Relaxed surfaces of Eu2H3Br (P-3m1)

Miller indices refer to the conventional cell with roughly a = 4.1 Å, c = 7.1 Å. A slab's termination, or an adsorbate's site, needn't be the most stable one. Unless it was free, the lattice is the bulk crystal's, which may come from another functional.

A (0001) slab (4 Br, 8 Eu and 12 H atoms, net moment 56 μB), relaxed in r2SCAN:
24
Lattice="4.0599 0 0 0 7.032 0 0 0 29.6152" pbc="T T F"
Br 0 6.873 7.881
Eu 2.03 1.062 9.836
H 0 2.38 10.048
Eu 0 4.755 10
H 2.03 5.829 10.347
H 0 0.009 11.293
H 2.03 3.529 11.274
H 2.03 1.159 12.269
H 0 4.71 12.37
Eu 0 2.333 12.535
Eu 2.03 5.874 12.687
Br 0 0.051 14.824
Br 2.03 3.465 14.792
Eu 0 4.674 16.928
Eu 2.03 1.183 17.081
H 2.03 5.838 17.245
H 0 2.357 17.347
H 2.03 3.507 18.322
H 0 7.019 18.341
H 0 4.719 19.268
H 2.03 1.136 19.568
Eu 2.03 5.793 19.615
Eu 0 2.454 19.78
Br 2.03 3.675 21.734

A (10-11) slab (8 Br, 16 Eu and 24 H atoms, net moment 112 μB), relaxed in r2SCAN:
48
Lattice="8.1199 0 0 2.03 7.9028 0 0 0 28.0554" pbc="T T F"
H 8.123 0.041 8.204
H 4.209 6.522 8.318
H 7.972 6.524 8.33
Eu 2.037 5.733 9.145
Br 4.035 3.119 9.197
Br 8.157 3.216 9.262
Eu 6.085 5.564 9.323
Eu 1.915 0.666 9.442
Eu 6.211 0.674 9.433
H 6.093 7.794 10.098
H 2.031 7.786 10.477
H 4.135 6.381 10.887
H 8.046 6.396 10.905
H 2.034 4.939 11.414
H 6.088 4.862 11.518
Br 6.084 1.609 12.439
Eu 4.033 4.082 12.352
Eu 8.148 4.093 12.358
Br 2.037 1.596 12.476
Eu 6.091 7.035 12.507
Eu 2.028 7.006 12.605
H 4.074 6.216 13.456
H 8.105 6.229 13.46
H 2.024 4.764 13.977
H 6.096 4.784 14.078
H 4.046 3.332 14.599
H 8.135 3.319 14.595
Eu 2.029 2.514 15.549
Eu 6.092 2.542 15.45
Br 4.053 0.049 15.58
Br 8.126 0.036 15.616
Eu 4.087 5.466 15.703
Eu 8.092 5.456 15.697
H 2.032 4.686 16.537
H 6.086 4.61 16.641
H 3.985 3.168 17.168
H 8.194 3.153 17.151
H 6.089 1.762 17.579
H 2.027 1.755 17.958
Eu 4.175 0.979 18.613
Eu 7.999 0.972 18.622
Eu 2.035 3.984 18.732
Br 8.083 6.332 18.793
Eu 6.083 3.815 18.911
Br 4.085 6.43 18.859
H 3.911 3.026 19.737
H 8.268 3.024 19.726
H 6.087 1.605 19.851

A (11-22) slab (6 Br, 12 Eu and 18 H atoms, net moment 84 μB), relaxed in r2SCAN:
36
Lattice="7.032 0 0 0 8.1594 0 0 0 25.6042" pbc="T T F"
H 5.986 4.402 7.778
Eu 1.204 3.914 7.956
Br 6.926 1.111 8.33
H 3.483 4.941 8.589
H 1.033 5.99 8.855
Eu 5.789 6.3 9.138
Eu 4.741 2.995 9.498
H 2.363 3.135 9.713
Br 3.524 0.092 10.125
H 0.009 4.107 10.093
H 4.727 5.047 10.76
Eu 2.362 5.336 10.786
Eu 1.171 1.897 11.258
H 5.878 2.245 11.406
H 3.547 3.106 11.941
Br 0.005 7.172 11.926
H 1.183 4.016 12.403
Eu 5.874 4.268 12.659
Eu 4.674 0.94 12.946
H 2.333 1.192 13.201
H 7.001 2.102 13.663
Br 3.511 6.196 13.678
H 4.67 2.963 14.198
Eu 2.345 3.311 14.346
H 5.821 0.161 14.844
Eu 1.154 8.032 14.818
H 3.507 1.101 15.511
Br 7.024 5.116 15.479
H 1.153 2.073 15.891
Eu 5.807 2.213 16.106
Eu 4.759 7.067 16.466
H 2.483 7.378 16.749
H 0.033 0.267 17.015
Br 3.622 4.097 17.274
Eu 2.312 1.294 17.648
H 4.562 0.806 17.826

A (01-11) slab (8 Br, 16 Eu and 24 H atoms, net moment 112 μB), relaxed in r2SCAN:
48
Lattice="8.1199 0 0 -2.03 7.9028 0 0 0 28.0554" pbc="T T F"
H 0.004 1.842 6.846
Eu 6.261 1.945 8.256
Eu 1.859 1.964 8.263
H 4.06 1.84 9.042
H -0.041 7.708 9.098
H 4.097 7.691 9.093
Br 2.012 4.748 9.367
Br 6.11 4.719 9.361
H -0.002 1.884 9.528
Eu 2.029 7.743 10.37
Eu 6.087 7.651 10.459
H 2.109 1.63 10.801
H 6.01 1.612 10.8
Eu 4.059 3.303 11.255
Eu 0.001 3.35 11.369
H 4.06 1.14 12.358
H -0.001 1.15 12.364
H 2.052 3.544 12.524
H 6.068 3.541 12.526
Br 0.014 6.321 12.48
Br 4.046 6.292 12.467
Eu 2.04 1.412 13.572
Eu 6.08 1.403 13.573
H 0.002 3.154 13.993
H 4.058 3.104 14.062
Eu 2.02 4.845 14.484
Eu 6.1 4.854 14.483
H 2.008 2.713 15.531
H 6.111 2.716 15.529
Br 2.016 7.839 15.575
Br -2.016 7.868 15.588
H 0 5.117 15.698
H 4.061 5.107 15.691
Eu 4.058 2.908 16.687
Eu 0.001 2.954 16.8
H 1.951 4.628 17.254
H 6.17 4.645 17.255
Eu 4.063 6.508 17.596
Eu 0.001 6.417 17.685
H 4.062 4.373 18.527
Br 2.048 1.509 18.688
Br 6.07 1.538 18.695
H 0 4.417 19.013
H 2.071 6.452 18.957
H 6.052 6.469 18.962
Eu 2.201 4.293 19.793
Eu 5.919 4.312 19.8
H 4.056 4.415 21.209

A (11-23) slab (7 Br, 14 Eu and 21 H atoms, net moment 98 μB), relaxed in r2SCAN with the first 13 atoms held:
42
Lattice="7.032 0 0 3.516 9.337 0 0 0 26.4491" pbc="T T F"
H 3.516 1.393 11.686
Eu 8.204 8.385 12.346
H 1.172 2.187 12.369
Br 7.032 5.399 12.455
H 5.86 8.612 12.542
Eu 5.86 2.414 12.564
H 7.032 0.069 13.225
H 4.688 0.863 13.908
Eu 4.688 7.061 13.885
Br 3.516 4.075 13.994
Eu 2.344 1.09 14.103
H 9.376 7.288 14.08
H 7.032 8.082 14.763
H 5.937 3.402 7.91
Eu 1.169 2.921 7.96
H 3.469 3.817 8.795
Eu 4.726 1.72 9.284
H 8.028 4.766 9.251
Br 6.969 8.093 9.397
H 2.361 1.859 9.549
Eu 5.752 5.088 9.548
H 7.023 2.698 10.157
Eu 1.173 0.342 10.798
H 4.702 3.515 10.887
H 5.861 0.615 11.026
Eu 2.343 3.787 11.003
Br 3.5 6.747 10.962
Eu 8.202 5.693 15.443
H 4.69 8.846 15.41
Br 7.054 2.742 15.462
H 5.841 5.959 15.569
Eu 9.38 9.149 15.676
H 3.512 6.785 16.29
Eu 4.791 4.363 16.894
H 8.187 7.602 16.906
Br 3.566 1.392 17.016
H 2.514 4.691 17.166
Eu 5.809 7.768 17.181
H 7.075 5.652 17.675
H 4.57 6.011 18.524
Eu 9.35 6.511 18.503
Br 3.522 9.24 18.628

A (0001) slab (2 Br, 4 Eu and 6 H atoms, net moment 28 μB), relaxed in r2SCAN with the first 4 atoms held:
12
Lattice="4.0599 0 0 -2.03 3.516 0 0 0 27.423" pbc="T T F"
Br 0 0 12.615
Eu 2.03 1.172 14.808
H 0 2.344 15.107
H 0 0 16.154
Eu 2.03 1.172 7.755
H 0 2.344 8.05
H 0 0 9.089
H 2.03 1.172 10.13
Eu 0 2.344 10.434
H 2.03 1.172 17.093
Eu 0 2.344 17.638
Br 0 0 19.479

A (01-11) slab (4 Br, 8 Eu and 12 H atoms, net moment 56 μB), relaxed in r2SCAN with the first 9 atoms held:
24
Lattice="4.0599 0 0 -2.03 7.9028 0 0 0 27.6049" pbc="T T F"
H 0 1.148 12.394
H 2.03 3.545 12.512
Br 0 6.298 12.453
Eu 2.03 1.401 13.577
H 0 3.129 14.028
Eu 2.03 4.856 14.478
H 2.03 2.712 15.543
Br 2.03 7.862 15.602
H 0 5.109 15.661
H 0 1.834 6.905
Eu 2.03 1.966 8.049
H 0 7.771 9.114
H 0 1.912 9.418
Br 2.03 4.708 9.388
Eu 2.03 7.729 10.402
H 2.03 1.59 10.995
Eu 0 3.294 11.295
Eu 0 2.941 16.733
H 2.03 4.638 17.23
Eu 0 6.457 17.63
Br 2.03 1.531 18.682
H 0 4.361 18.699
H 2.03 6.454 18.927
Eu 2.03 4.31 19.792
